Relaxed structures from a DFT study of interstitial H in amorphous In-Ga-Zn oxide (In:Ga:Zn = 2:1:3)

They can include metastable forms and reference structures, such as a clean host or a free molecule. Learned potentials proposed many of the starting structures, and made any amorphous part.

A periodic cell (Ga12HIn24O90Zn36, charge -1), relaxed in HSE06:
163
Lattice="12.6289 0 0 0 12.6289 0 0 0 12.6289" pbc="T T T"
O 8.111 2.731 0.022
O 4.913 10.763 0.013
O 5.104 7.757 0.271
O 10.308 4.844 0.457
Zn 4.318 5.835 0.524
Zn 11.761 11.95 0.562
O 5.478 4.27 0.661
O 0.207 6.927 0.692
O 7.759 7.19 0.731
O 0.63 3.699 0.817
O 8.668 10.322 0.806
O 0.624 0.568 0.896
Zn 8.86 1.43 1.141
Zn 11.846 8.702 1.074
In 6.606 11.343 1.095
Zn 8.898 5.876 1.565
Zn 1.438 2.237 1.82
In 1.439 5.566 1.79
O 1.956 10.187 1.751
Zn 4.563 1.18 1.855
In 11.429 3.696 1.885
In 5.895 7.943 2.15
Zn 1.732 12.088 2.081
O 8.084 0.007 2.263
O 10.897 11.786 2.308
O 6.061 2.268 2.441
O 4.983 6.027 2.403
Ga 9.204 11.132 2.41
Ga 6.006 4.203 2.457
O 10 2.331 2.614
O 6.678 9.891 2.649
O 2.81 1.16 2.707
O 5.38 12.158 2.684
O 7.792 4.702 2.857
O 9.766 6.766 3.019
O 11.815 8.853 2.971
O 2.506 4.192 3.07
O 12.401 5.109 3.095
O 2.224 7.086 3.068
Ga 2.461 8.927 3.054
O 0.04 2.408 3.196
O 4.265 9.013 3.245
Zn 11.656 6.857 3.315
In 11.485 0.766 3.456
Ga 4.996 10.646 3.731
O 0.607 12.122 3.695
In 6.676 0.833 3.854
Zn 8.919 3.396 3.908
O 6.813 7.585 3.957
O 9.135 10.277 4.007
Zn 3.789 2.631 4.112
O 5.022 4.092 4.129
In 3.75 5.827 4.067
Zn 12.625 10.319 4.156
Ga 7.604 9.222 4.308
In 0.961 3.891 4.51
In 8.333 6.235 4.454
Zn 10.518 8.665 4.605
O 3.473 11.359 4.593
O 1.604 9.28 4.686
In 2.183 0.366 4.764
O 4.886 1.24 5.062
O 7.615 2.448 5.057
O 6.112 10.043 5.238
O 9.683 4.676 5.266
O 11.944 6.982 5.276
O 10.886 0.492 5.404
O 2.215 2.352 5.374
O 8.854 8.115 5.428
O 7.807 12.395 5.387
Zn 6.123 3.69 5.642
O 2.104 5.524 5.605
In 1.304 7.485 5.724
O 11.46 10.007 5.719
Zn 9.943 11.328 5.683
O 12.16 3.401 5.948
O 4.631 6.477 5.9
O 7.186 5.265 5.95
Zn 11.391 5.261 6.015
Zn 5.104 8.444 6.042
Ga 8.109 1.274 6.409
In 2.742 10.562 6.383
O 1.372 12.103 6.509
Ga 11.331 1.87 6.591
O 3.344 8.684 6.779
In 6.819 11.169 6.946
Zn 8.729 4.591 6.957
In 4.687 1.134 7.115
Zn 6.418 6.528 7.123
O 9.596 1.948 7.22
O 5.011 3.303 7.229
O 8.905 10.541 7.155
Zn 1.601 2.49 7.258
In 3.607 5.261 7.313
Zn 8.733 8.489 7.327
O 4.676 11.52 7.338
O 6.635 8.445 7.454
Zn 11.927 9.216 7.46
O 6.788 0.788 7.674
O 0.84 7.944 7.7
O 12.539 1.653 8.023
O 11.621 5.496 7.96
O 8.694 6.48 7.958
O 2.94 1.321 8.211
O 2.058 4.148 8.233
In 0.676 12.173 8.524
O 8.164 3.836 8.575
O 5.445 5.668 8.565
O 10.499 8.356 8.63
Zn 2.701 8.53 8.671
O 2.298 10.68 8.687
Ga 10.381 6.534 8.76
In 0.799 6.023 8.905
O 11.943 10.616 8.85
In 6.143 3.708 9.016
Zn 9.238 10.938 9.004
Zn 8.945 2.161 9.068
O 2.826 6.581 9.074
O 7.084 10.863 9.062
Ga 4.069 11.048 9.053
Zn 6.388 9.01 9.328
Zn 3.072 2.69 9.561
O 9.23 0.24 9.689
Zn 12.45 2.937 9.739
Zn 7.881 6.205 9.693
O 4.502 9.357 9.719
In 6.836 0.079 9.968
Zn 4.187 5.662 10.137
O 4.707 12.405 10.089
O 6.831 2.108 10.201
O 12.411 0.27 10.402
O 10.507 2.657 10.374
O 4.477 3.691 10.376
O 9.902 5.841 10.44
O 0.097 7.482 10.467
In 11.552 9.304 10.476
O 0.108 4.782 10.555
O 7.375 7.921 10.616
Ga 10.699 0.815 10.701
O 1.546 2.438 10.762
O 9.6 10.167 10.757
O 7.247 4.936 11.001
H 4.871 6.362 11.342
In 9.127 4.022 11.426
Zn 1.201 0.776 11.662
Zn 1.526 4.089 11.747
O 2.474 8.897 11.684
Zn 4.417 9.095 11.716
In 11.52 6.168 11.787
Zn 1.579 7.267 11.834
Zn 9.001 11.613 11.908
O 2.412 11.874 11.881
Ga 4.224 12.262 11.856
In 6.051 2.784 12.034
Zn 6.526 6.558 11.96
O 7.234 12.33 11.988
In 8.699 8.63 12.117
O 10.668 8.101 12.23
O 10.274 0.386 12.448
O 12.466 10.239 12.398
O 2.497 5.629 12.513
Ga 1.71 10.282 12.512
O 4.627 1.257 12.582

A periodic cell (Ga12In24O90Zn36), relaxed in r2SCAN:
162
Lattice="12.6289 0 0 0 12.6289 0 0 0 12.6289" pbc="T T T"
O 4.558 1.158 0.046
O 5.093 7.411 0.015
O 8.309 2.719 0.064
O 5.795 4.34 0.55
O 10.306 4.888 0.487
Zn 4.291 5.59 0.542
O 0.314 6.956 0.603
Zn 11.76 11.901 0.568
O 0.634 3.68 0.797
O 7.752 7.188 0.815
O 8.626 10.386 0.787
O 0.586 0.572 0.933
Zn 11.894 8.665 1.093
In 6.603 11.351 1.094
Zn 9.034 1.384 1.175
In 1.456 5.57 1.736
Zn 9.003 5.952 1.651
Zn 1.45 2.246 1.821
O 1.888 10.185 1.803
Zn 4.481 1.109 1.95
In 11.439 3.688 1.876
In 5.885 7.893 2.02
Zn 1.683 12.079 2.113
O 6.093 2.252 2.241
O 8.101 0.029 2.276
O 5.01 5.965 2.334
O 10.908 11.757 2.325
Ga 6.112 4.216 2.437
Ga 9.203 11.139 2.411
O 6.643 9.84 2.605
O 10.049 2.302 2.667
O 5.384 12.135 2.699
O 2.76 1.14 2.765
O 7.884 4.696 2.89
O 2.562 4.149 3.015
O 11.88 8.821 2.989
Ga 2.429 8.896 3.046
O 12.431 5.114 3.067
O 9.822 6.846 3.145
O 2.232 7.051 3.068
O 4.248 8.981 3.107
O 0.073 2.409 3.223
Zn 11.745 6.856 3.443
In 11.525 0.742 3.481
Ga 4.972 10.589 3.709
In 6.706 0.841 3.813
O 0.614 12.09 3.757
O 6.806 7.513 3.86
Zn 9.007 3.388 3.953
In 3.808 5.832 4.019
O 9.08 10.248 3.984
Zn 3.778 2.682 4.1
O 5.116 4.068 4.097
Zn 0.015 10.28 4.199
Ga 7.542 9.16 4.273
Zn 10.392 8.687 4.435
In 0.989 3.904 4.495
In 8.319 6.215 4.526
O 3.489 11.341 4.604
O 1.645 9.251 4.725
In 2.196 0.38 4.815
O 4.924 1.297 5.025
O 7.65 2.424 5.021
O 6.065 9.975 5.232
O 9.693 4.652 5.338
O 10.907 0.449 5.436
O 2.273 2.394 5.431
O 12.1 6.851 5.356
O 8.794 8.122 5.444
O 7.792 12.374 5.384
Zn 6.192 3.653 5.639
O 2.217 5.451 5.554
O 11.403 9.917 5.676
Zn 9.948 11.3 5.691
In 1.431 7.44 5.793
O 4.693 6.479 5.859
O 12.245 3.367 6.007
O 7.18 5.249 6.046
Zn 11.421 5.199 6.068
Zn 5.102 8.409 6.14
Ga 8.125 1.252 6.403
In 2.74 10.517 6.387
O 1.383 12.088 6.539
Ga 11.365 1.839 6.606
O 3.32 8.614 6.867
In 6.802 11.144 6.937
Zn 8.732 4.541 7.038
In 4.706 1.165 7.098
In 3.753 5.051 7.132
O 9.614 1.967 7.192
O 8.893 10.561 7.16
Zn 1.581 2.615 7.313
O 5.096 3.327 7.267
Zn 6.449 6.518 7.258
Zn 8.747 8.506 7.334
O 4.658 11.535 7.341
Zn 11.895 9.163 7.421
O 6.641 8.458 7.508
O 6.8 0.803 7.689
O 0.848 7.918 7.749
O 11.572 5.417 8.013
O 8.647 6.449 7.993
O 12.554 1.661 8.073
O 2.953 1.417 8.194
O 2.098 4.36 8.246
In 0.645 12.156 8.54
O 8.142 3.747 8.634
O 5.253 5.741 8.632
O 10.434 8.353 8.572
O 2.276 10.67 8.723
Ga 10.37 6.531 8.764
Zn 2.642 8.585 8.793
O 11.878 10.604 8.79
In 0.76 6.049 8.919
Zn 9.007 2.127 9.044
Zn 9.238 10.954 8.999
O 7.074 10.907 9.085
Ga 4.054 11.063 9.064
In 6.139 3.829 9.249
Zn 6.395 9.067 9.373
O 9.22 0.262 9.722
Zn 3.148 2.571 9.674
Zn 12.439 2.967 9.736
O 4.494 9.367 9.708
Zn 7.929 6.415 9.779
O 2.56 6.872 9.782
In 6.792 0.145 9.94
Zn 3.827 5.566 10.071
O 4.652 12.43 10.114
O 6.656 2.137 10.364
O 10.543 2.65 10.373
O 12.56 7.512 10.43
O 12.405 0.174 10.454
O 4.338 3.81 10.457
O 9.878 5.88 10.469
In 11.515 9.348 10.489
O 0.104 4.776 10.573
Ga 10.724 0.812 10.729
O 1.529 2.383 10.743
O 7.332 8.004 10.691
O 9.574 10.208 10.767
O 7.257 4.989 10.887
In 9.152 4.041 11.377
Zn 1.647 7.229 11.628
Zn 1.19 0.748 11.701
Zn 1.531 4.038 11.722
Zn 4.449 8.967 11.675
In 11.519 6.201 11.814
O 2.523 8.885 11.799
Zn 8.931 11.68 11.87
Ga 4.216 12.168 11.887
O 2.399 11.851 11.954
O 7.187 12.505 12.039
Zn 6.608 6.25 12.155
In 8.666 8.658 12.164
O 10.622 8.105 12.333
In 6.255 2.421 12.411
O 12.454 10.218 12.402
O 10.285 0.365 12.474
O 2.559 5.53 12.457
Ga 1.697 10.249 12.563
O 4.983 10.645 12.59

A periodic cell (Ga12HIn24O90Zn36, charge +1), relaxed in r2SCAN:
163
Lattice="12.6289 0 0 0 12.6289 0 0 0 12.6289" pbc="T T T"
O 4.62 1.034 0.089
O 8.326 2.706 0.103
Zn 4.291 5.503 0.404
O 10.276 4.921 0.516
Zn 11.832 11.943 0.521
O 5.631 4.163 0.672
O 0.219 6.965 0.715
O 0.582 3.689 0.814
O 7.589 7.26 0.817
O 8.696 10.374 0.772
O 0.71 0.547 0.886
Zn 11.863 8.72 1.115
In 6.672 11.302 1.103
Zn 9.033 1.345 1.192
Zn 8.878 5.911 1.58
Zn 1.432 2.229 1.782
In 1.377 5.576 1.803
O 2.036 10.186 1.83
In 11.392 3.668 1.874
Zn 4.514 1.044 1.979
Zn 1.726 12.073 2.121
O 4.707 6.292 2.169
In 5.962 7.878 2.177
O 6.207 2.095 2.27
O 10.967 11.762 2.275
O 8.155 12.594 2.306
Ga 6.18 3.978 2.423
Ga 9.289 11.093 2.401
O 6.726 9.751 2.585
O 10.007 2.307 2.707
O 5.454 12.097 2.713
O 2.795 1.203 2.788
O 7.828 4.714 2.878
O 2.482 4.181 3.038
O 9.595 6.933 3.035
O 11.845 8.825 3.014
O 12.322 5.113 3.104
Ga 2.426 8.94 3.147
O 0.065 2.372 3.193
Zn 11.502 6.825 3.288
O 2.074 7.108 3.252
O 4.259 8.996 3.443
In 11.478 0.741 3.483
O 0.592 12.09 3.716
Ga 4.952 10.719 3.822
In 6.791 0.796 3.877
Zn 8.987 3.409 3.993
O 5.085 4.079 3.952
In 3.696 5.739 3.957
O 9.15 10.275 4.011
Zn 3.775 2.626 4.099
O 6.584 7.604 4.17
Zn 12.605 10.314 4.218
Ga 7.588 9.263 4.335
In 0.902 3.854 4.511
In 8.256 6.26 4.53
Zn 10.471 8.662 4.607
O 3.438 11.452 4.59
In 2.084 0.412 4.813
O 1.623 9.307 4.812
O 5.009 1.381 5.078
O 7.6 2.497 5.058
O 6.166 10.184 5.187
O 9.597 4.724 5.327
O 11.749 6.949 5.272
Zn 4.914 8.236 5.275
O 10.922 0.434 5.441
O 2.25 2.397 5.424
In 1.131 7.368 5.524
O 8.764 8.158 5.454
O 7.894 12.437 5.474
Zn 6.052 3.711 5.64
O 1.992 5.43 5.572
O 11.429 9.976 5.746
Zn 9.926 11.341 5.716
O 12.086 3.366 5.927
O 4.492 6.339 5.855
O 7.077 5.315 6
Zn 11.324 5.206 6.081
In 2.777 10.565 6.382
Ga 8.088 1.364 6.464
Ga 11.337 1.825 6.61
O 1.376 12.121 6.551
O 3.849 8.87 6.768
Zn 8.611 4.646 7.027
In 6.822 11.193 6.969
In 4.693 1.231 7.148
Zn 6.182 6.617 7.056
O 9.615 1.997 7.213
O 8.914 10.502 7.191
Zn 1.565 2.44 7.296
O 4.949 3.495 7.293
In 3.424 5.129 7.261
Zn 9.017 8.511 7.338
H 5.461 8.819 7.404
O 4.705 11.639 7.351
O 0.967 7.953 7.546
O 6.418 8.559 7.515
Zn 12.037 9.209 7.453
O 6.784 0.89 7.735
O 8.727 6.555 7.934
O 11.631 5.481 7.989
O 12.52 1.628 8.066
O 2.969 1.41 8.279
O 1.848 4.137 8.259
Zn 2.837 8.496 8.448
O 8.094 3.769 8.599
O 10.611 8.325 8.645
O 2.322 10.618 8.63
In 0.683 12.16 8.559
O 5.819 5.946 8.824
Ga 10.376 6.499 8.809
O 11.923 10.62 8.816
In 0.814 6.088 8.898
O 2.914 6.583 8.881
Zn 9.307 11.008 9.007
Ga 4.079 11.052 9.031
Zn 9.065 2.211 9.059
O 7.142 10.935 9.101
In 6.093 3.835 9.258
Zn 6.485 9.127 9.475
Zn 3.05 2.839 9.586
Zn 7.686 6.298 9.561
O 4.538 9.344 9.65
O 9.26 0.312 9.732
Zn 12.502 3.049 9.679
In 6.824 0.172 9.945
Zn 4.295 6.047 10.137
O 4.723 12.34 10.142
O 4.268 4.082 10.317
O 6.582 2.147 10.381
O 10.595 2.691 10.366
O 12.457 0.15 10.48
O 9.936 5.858 10.484
O 0.179 7.534 10.47
In 11.592 9.338 10.491
O 0.146 4.838 10.576
Ga 10.792 0.855 10.719
O 7.445 7.974 10.656
O 1.531 2.41 10.76
O 9.642 10.237 10.764
O 7.334 4.935 10.973
In 9.182 4.047 11.411
Zn 1.317 0.726 11.645
Zn 4.476 8.901 11.594
Zn 1.527 4.046 11.749
In 11.55 6.193 11.803
O 4.859 6.975 11.766
Zn 1.612 7.219 11.85
O 2.581 8.8 11.881
Zn 8.993 11.711 11.861
O 2.469 11.771 11.907
Ga 4.292 12.058 11.898
Zn 6.673 6.388 11.98
In 8.725 8.682 12.121
O 7.227 12.499 12.059
O 10.676 8.119 12.272
In 6.29 2.337 12.428
O 12.519 10.203 12.439
O 10.339 0.404 12.468
O 2.448 5.559 12.544
Ga 1.758 10.212 12.584
O 5.072 10.506 12.591

A periodic cell (Ga12HIn24O90Zn36, charge +1), relaxed in HSE06:
163
Lattice="12.6289 0 0 0 12.6289 0 0 0 12.6289" pbc="T T T"
O 4.646 1.025 0.09
O 8.298 2.69 0.082
Zn 4.291 5.533 0.42
O 10.274 4.909 0.514
Zn 11.826 11.948 0.534
O 5.597 4.151 0.695
O 0.195 6.94 0.715
O 0.577 3.681 0.826
O 7.594 7.267 0.812
O 8.7 10.367 0.779
O 0.716 0.536 0.88
Zn 11.867 8.712 1.105
In 6.67 11.292 1.107
Zn 9.022 1.354 1.194
Zn 8.869 5.907 1.585
Zn 1.422 2.211 1.791
In 1.368 5.569 1.806
O 2.031 10.181 1.84
In 11.398 3.669 1.875
Zn 4.528 1.03 1.977
Zn 1.727 12.072 2.131
O 4.719 6.318 2.182
In 5.995 7.871 2.194
O 6.2 2.096 2.298
O 10.945 11.792 2.28
O 8.139 12.595 2.3
Ga 6.17 3.97 2.434
Ga 9.277 11.105 2.404
O 6.741 9.742 2.581
O 10.011 2.326 2.698
O 5.465 12.087 2.724
O 2.805 1.197 2.791
O 7.81 4.72 2.881
O 2.467 4.194 3.045
O 9.595 6.915 3.041
O 11.834 8.823 3.009
O 12.323 5.102 3.099
Ga 2.439 8.932 3.148
O 0.055 2.366 3.193
O 2.084 7.105 3.236
Zn 11.5 6.816 3.29
In 11.474 0.747 3.488
O 4.265 9.011 3.451
O 0.585 12.09 3.719
Ga 4.948 10.727 3.838
In 6.784 0.801 3.883
In 3.688 5.739 3.945
Zn 8.976 3.424 3.994
O 5.064 4.082 3.952
O 9.148 10.29 4.013
Zn 3.77 2.616 4.112
O 6.599 7.617 4.178
Zn 12.619 10.3 4.225
Ga 7.59 9.277 4.34
In 0.899 3.848 4.505
In 8.262 6.273 4.536
Zn 10.475 8.674 4.594
O 3.437 11.463 4.605
In 2.07 0.403 4.814
O 1.635 9.29 4.811
O 5.014 1.384 5.088
O 7.597 2.503 5.062
O 6.174 10.198 5.188
O 9.589 4.739 5.331
O 11.765 6.947 5.261
Zn 4.91 8.244 5.27
O 10.926 0.438 5.434
O 2.228 2.379 5.41
O 8.775 8.168 5.446
In 1.132 7.362 5.523
O 7.871 12.455 5.477
Zn 6.049 3.727 5.632
O 1.981 5.428 5.564
Zn 9.941 11.336 5.726
O 4.466 6.348 5.844
O 11.437 9.969 5.751
O 12.074 3.366 5.904
O 7.071 5.335 5.985
Zn 11.323 5.208 6.08
In 2.791 10.577 6.39
Ga 8.08 1.376 6.465
Ga 11.341 1.828 6.603
O 1.385 12.117 6.554
O 3.862 8.896 6.77
Zn 8.592 4.673 7.028
In 6.824 11.214 6.964
In 4.711 1.238 7.145
Zn 6.155 6.605 7.061
O 9.62 1.973 7.209
In 3.405 5.122 7.238
O 8.906 10.514 7.195
Zn 1.582 2.425 7.296
O 4.941 3.519 7.283
Zn 9.026 8.514 7.33
H 5.47 8.823 7.395
O 4.722 11.65 7.355
O 0.982 7.937 7.538
O 6.415 8.546 7.513
Zn 12.051 9.198 7.461
O 6.783 0.903 7.739
O 8.748 6.551 7.939
O 12.53 1.62 8.046
O 11.65 5.506 7.983
O 1.851 4.134 8.248
O 3.005 1.425 8.265
Zn 2.846 8.485 8.427
In 0.681 12.147 8.55
O 8.072 3.748 8.575
O 10.613 8.327 8.643
O 2.338 10.636 8.618
O 5.847 5.941 8.836
Ga 10.392 6.504 8.811
O 11.979 10.59 8.84
In 0.823 6.079 8.901
O 2.919 6.566 8.863
Zn 9.076 2.213 9.047
Ga 4.092 11.05 9.024
Zn 9.258 11.013 9.023
O 7.127 10.948 9.091
In 6.095 3.833 9.248
Zn 6.484 9.124 9.464
Zn 3.051 2.846 9.584
Zn 7.708 6.29 9.564
O 9.253 0.311 9.738
Zn 12.51 3.03 9.696
O 4.54 9.347 9.655
In 6.809 0.173 9.959
Zn 4.307 6.036 10.122
O 4.723 12.325 10.15
O 4.288 4.076 10.306
O 12.457 0.181 10.449
O 6.551 2.142 10.379
O 10.584 2.688 10.372
O 9.952 5.837 10.475
O 0.171 7.524 10.469
In 11.588 9.327 10.49
O 0.149 4.838 10.575
Ga 10.782 0.85 10.716
O 7.462 7.985 10.658
O 1.544 2.413 10.768
O 9.649 10.229 10.763
O 7.354 4.938 10.988
In 9.184 4.043 11.429
Zn 1.313 0.715 11.636
Zn 4.452 8.904 11.595
Zn 1.511 4.049 11.763
In 11.544 6.188 11.794
O 4.856 6.973 11.756
Zn 1.595 7.218 11.866
O 2.565 8.797 11.905
Zn 8.995 11.701 11.868
O 2.479 11.768 11.921
Ga 4.301 12.051 11.903
Zn 6.68 6.425 11.953
O 7.219 12.448 12.043
In 8.733 8.688 12.124
O 10.672 8.112 12.257
In 6.261 2.375 12.407
O 12.52 10.204 12.442
O 10.337 0.398 12.459
O 2.442 5.56 12.566
Ga 1.756 10.218 12.594
O 5.068 10.503 12.606

A periodic cell (Ga12HIn24O90Zn36, charge +1), relaxed in r2SCAN:
163
Lattice="12.6289 0 0 0 12.6289 0 0 0 12.6289" pbc="T T T"
O 4.592 1.008 0.1
O 8.293 2.67 0.094
Zn 4.266 5.475 0.45
O 10.263 4.876 0.519
Zn 11.794 11.914 0.527
O 5.596 4.124 0.667
O 0.196 6.943 0.741
O 7.569 7.24 0.825
O 8.636 10.334 0.779
O 0.643 0.561 0.89
O 0.577 3.68 0.863
Zn 11.808 8.699 1.102
In 6.633 11.288 1.072
Zn 9.019 1.325 1.179
Zn 8.858 5.881 1.582
Zn 1.391 2.218 1.83
In 1.407 5.569 1.839
O 1.959 10.182 1.762
In 11.389 3.693 1.928
Zn 4.469 1.031 1.989
Zn 1.707 12.066 2.065
In 5.957 7.828 2.223
O 6.117 2.116 2.318
O 4.847 6.107 2.254
O 10.906 11.736 2.272
O 8.129 12.581 2.294
Ga 9.231 11.05 2.413
Ga 6.093 4.039 2.452
O 6.692 9.771 2.625
O 10 2.299 2.695
O 5.423 12.069 2.697
O 2.747 1.162 2.812
O 7.805 4.668 2.878
O 9.697 6.801 3.026
O 11.804 8.832 2.995
Ga 2.415 8.916 3.046
O 2.518 4.202 3.099
O 12.358 5.101 3.146
O 2.133 7.096 3.216
O 4.239 8.978 3.179
O 0.08 2.349 3.303
Zn 11.599 6.848 3.32
In 11.413 0.74 3.446
O 0.537 12.071 3.646
Ga 5.093 10.52 3.666
In 6.769 0.774 3.843
Zn 8.938 3.378 3.994
O 9.13 10.242 4.031
Zn 3.775 2.606 4.142
O 5.068 4.042 4.057
In 3.762 5.806 4.069
O 6.74 7.534 4.112
Zn 12.567 10.295 4.142
Ga 7.639 9.159 4.384
In 8.348 6.201 4.525
In 0.953 3.933 4.56
O 3.607 11.579 4.615
Zn 10.55 8.62 4.702
O 1.64 9.421 4.682
In 1.833 0.52 4.788
H 4.196 12.394 4.839
O 4.885 1.14 5.075
O 7.545 2.449 5.058
O 6.116 10.039 5.22
O 9.691 4.647 5.33
O 11.934 6.994 5.288
O 10.918 0.459 5.431
O 7.832 12.394 5.445
O 2.262 2.422 5.457
O 8.869 8.086 5.482
O 2.103 5.528 5.624
Zn 6.081 3.739 5.696
In 1.329 7.529 5.67
O 11.461 10.014 5.746
Zn 9.934 11.331 5.713
O 12.19 3.4 6.028
O 7.196 5.243 6.004
O 4.643 6.4 5.956
Zn 5.123 8.402 6.042
Zn 11.391 5.274 6.077
Ga 8.056 1.308 6.449
In 2.725 10.623 6.369
O 1.333 12.149 6.523
Ga 11.32 1.864 6.598
O 3.337 8.704 6.658
Zn 8.709 4.536 7.046
In 6.807 11.139 6.977
Zn 6.413 6.536 7.136
In 4.661 1.228 7.19
O 9.576 2.011 7.177
O 8.907 10.524 7.171
Zn 1.519 2.519 7.322
O 4.972 3.449 7.307
In 3.525 5.224 7.349
O 4.642 11.559 7.322
O 6.65 8.495 7.432
Zn 8.756 8.479 7.389
Zn 11.909 9.196 7.476
O 6.747 0.832 7.721
O 0.839 7.969 7.675
O 11.598 5.481 8.007
O 8.697 6.442 7.963
O 12.484 1.622 8.074
O 2.923 1.421 8.28
O 1.907 4.189 8.266
O 8.084 3.726 8.634
Zn 2.685 8.547 8.563
O 2.253 10.676 8.641
In 0.611 12.168 8.559
O 10.486 8.335 8.669
O 5.758 5.899 8.836
Ga 10.343 6.503 8.821
O 11.818 10.641 8.826
In 0.786 6.062 8.924
Zn 9.036 2.156 9.05
O 2.871 6.625 8.972
Ga 4.034 11.04 9.031
Zn 9.329 10.963 8.989
O 7.089 10.879 9.094
In 6.081 3.803 9.293
Zn 6.393 9.027 9.324
Zn 3.022 2.848 9.593
Zn 7.687 6.255 9.615
O 4.46 9.312 9.599
O 9.232 0.278 9.714
Zn 12.453 3.011 9.731
In 6.806 0.118 9.942
O 4.686 12.329 10.126
Zn 4.256 6.03 10.197
O 4.251 4.065 10.347
O 6.528 2.091 10.384
O 10.557 2.658 10.374
O 12.424 0.157 10.485
O 9.895 5.844 10.501
O 0.114 7.508 10.502
In 11.532 9.306 10.493
O 0.109 4.81 10.599
O 7.353 7.95 10.64
Ga 10.746 0.821 10.723
O 1.505 2.414 10.771
O 9.589 10.211 10.77
O 7.297 4.9 11.005
In 9.16 4.016 11.415
Zn 4.446 8.89 11.568
Zn 1.271 0.737 11.656
Zn 1.494 4.041 11.779
In 11.511 6.172 11.828
O 4.818 6.972 11.826
O 2.526 8.808 11.778
Zn 1.573 7.212 11.871
Zn 8.963 11.671 11.874
O 2.422 11.783 11.906
Ga 4.248 12.053 11.883
Zn 6.63 6.364 12.002
In 8.661 8.653 12.089
O 7.206 12.478 12.05
O 10.615 8.092 12.284
In 6.256 2.318 12.433
O 12.463 10.188 12.407
O 10.3 0.369 12.468
Ga 1.705 10.203 12.523
O 2.434 5.554 12.562
O 5.032 10.497 12.558

A periodic cell (Ga12HIn24O90Zn36, charge +1), relaxed in HSE06:
163
Lattice="12.6289 0 0 0 12.6289 0 0 0 12.6289" pbc="T T T"
O 4.622 1 0.101
O 8.267 2.653 0.074
O 10.26 4.869 0.518
Zn 4.27 5.506 0.461
Zn 11.788 11.923 0.539
O 5.553 4.106 0.695
O 0.174 6.921 0.741
O 7.566 7.255 0.827
O 8.638 10.333 0.791
O 0.654 0.549 0.88
O 0.572 3.674 0.869
Zn 11.814 8.694 1.094
In 6.633 11.287 1.075
Zn 9.011 1.333 1.183
Zn 8.843 5.88 1.587
Zn 1.38 2.2 1.832
In 1.398 5.561 1.84
O 1.956 10.178 1.772
In 11.391 3.694 1.923
Zn 4.481 1.022 1.985
Zn 1.704 12.064 2.076
In 5.975 7.828 2.244
O 4.848 6.134 2.265
O 10.887 11.772 2.276
O 8.112 12.586 2.292
O 6.104 2.117 2.357
Ga 9.222 11.069 2.42
Ga 6.082 4.029 2.465
O 6.697 9.771 2.624
O 10.003 2.316 2.69
O 5.433 12.064 2.705
O 2.755 1.157 2.814
O 7.784 4.675 2.882
O 9.686 6.788 3.031
O 11.792 8.83 2.992
Ga 2.43 8.91 3.048
O 2.5 4.21 3.104
O 12.356 5.091 3.137
O 2.142 7.091 3.191
O 4.249 8.986 3.183
O 0.062 2.347 3.288
Zn 11.587 6.836 3.309
In 11.41 0.749 3.456
Ga 5.109 10.519 3.667
O 0.534 12.075 3.655
In 6.758 0.778 3.853
Zn 8.925 3.392 3.994
O 9.129 10.262 4.034
Zn 3.764 2.602 4.149
O 5.043 4.051 4.056
In 3.745 5.805 4.057
O 6.748 7.554 4.125
Zn 12.583 10.282 4.149
Ga 7.649 9.175 4.391
In 0.94 3.918 4.548
In 8.347 6.215 4.53
O 3.615 11.582 4.627
Zn 10.561 8.622 4.699
O 1.649 9.394 4.683
In 1.846 0.498 4.787
H 4.197 12.392 4.847
O 4.876 1.143 5.087
O 7.538 2.456 5.064
O 6.13 10.052 5.22
O 9.673 4.662 5.331
O 11.928 6.99 5.272
O 10.919 0.458 5.427
O 2.231 2.405 5.439
O 8.877 8.097 5.471
O 7.8 12.414 5.451
O 2.081 5.53 5.606
Zn 6.074 3.76 5.687
In 1.305 7.518 5.656
Zn 9.955 11.318 5.73
O 11.474 10.004 5.754
O 12.165 3.398 5.994
O 7.186 5.265 5.994
O 4.614 6.391 5.953
Zn 5.14 8.403 6.027
Zn 11.382 5.271 6.076
In 2.748 10.632 6.381
Ga 8.047 1.321 6.452
O 1.353 12.14 6.521
Ga 11.323 1.862 6.592
O 3.369 8.734 6.656
Zn 8.688 4.564 7.047
In 6.807 11.16 6.97
Zn 6.378 6.52 7.148
In 4.682 1.239 7.188
O 9.582 1.987 7.174
O 8.894 10.532 7.175
Zn 1.539 2.491 7.319
O 4.962 3.473 7.301
In 3.486 5.206 7.313
O 4.662 11.567 7.327
O 6.654 8.475 7.43
Zn 8.753 8.469 7.379
Zn 11.928 9.187 7.489
O 6.746 0.847 7.728
O 0.862 7.95 7.657
O 12.498 1.609 8.049
O 11.62 5.506 8.001
O 8.723 6.437 7.967
O 2.961 1.43 8.27
O 1.899 4.179 8.251
Zn 2.71 8.531 8.534
In 0.618 12.153 8.549
O 8.063 3.708 8.614
O 2.276 10.692 8.631
O 10.492 8.337 8.671
Ga 10.362 6.509 8.824
O 5.81 5.903 8.872
In 0.795 6.059 8.926
O 2.88 6.6 8.944
O 11.893 10.607 8.852
Zn 9.047 2.16 9.04
Ga 4.05 11.036 9.027
Zn 9.243 10.959 9.013
O 7.077 10.893 9.084
In 6.084 3.806 9.285
Zn 6.396 9.018 9.316
Zn 3.023 2.854 9.591
Zn 7.72 6.243 9.623
O 4.467 9.311 9.605
O 9.221 0.279 9.721
Zn 12.461 2.999 9.746
In 6.792 0.123 9.955
O 4.691 12.312 10.136
Zn 4.271 6.022 10.176
O 4.268 4.062 10.333
O 6.498 2.09 10.38
O 10.549 2.655 10.378
O 12.423 0.189 10.452
O 9.913 5.822 10.491
O 0.108 7.502 10.499
In 11.53 9.301 10.492
O 0.114 4.815 10.596
O 7.382 7.96 10.646
Ga 10.738 0.817 10.716
O 1.516 2.419 10.778
O 9.596 10.205 10.774
O 7.32 4.902 11.033
In 9.165 4.012 11.436
Zn 1.27 0.726 11.643
Zn 4.426 8.894 11.573
Zn 1.481 4.047 11.791
In 11.506 6.172 11.819
O 4.816 6.97 11.812
O 2.514 8.805 11.807
Zn 1.558 7.211 11.886
Zn 8.966 11.666 11.883
O 2.434 11.78 11.917
Ga 4.258 12.047 11.89
Zn 6.641 6.41 11.973
O 7.2 12.432 12.034
In 8.671 8.664 12.102
O 10.612 8.089 12.272
In 6.23 2.359 12.408
O 12.464 10.193 12.413
O 10.3 0.368 12.458
Ga 1.703 10.21 12.535
O 2.428 5.557 12.583
O 5.032 10.496 12.573
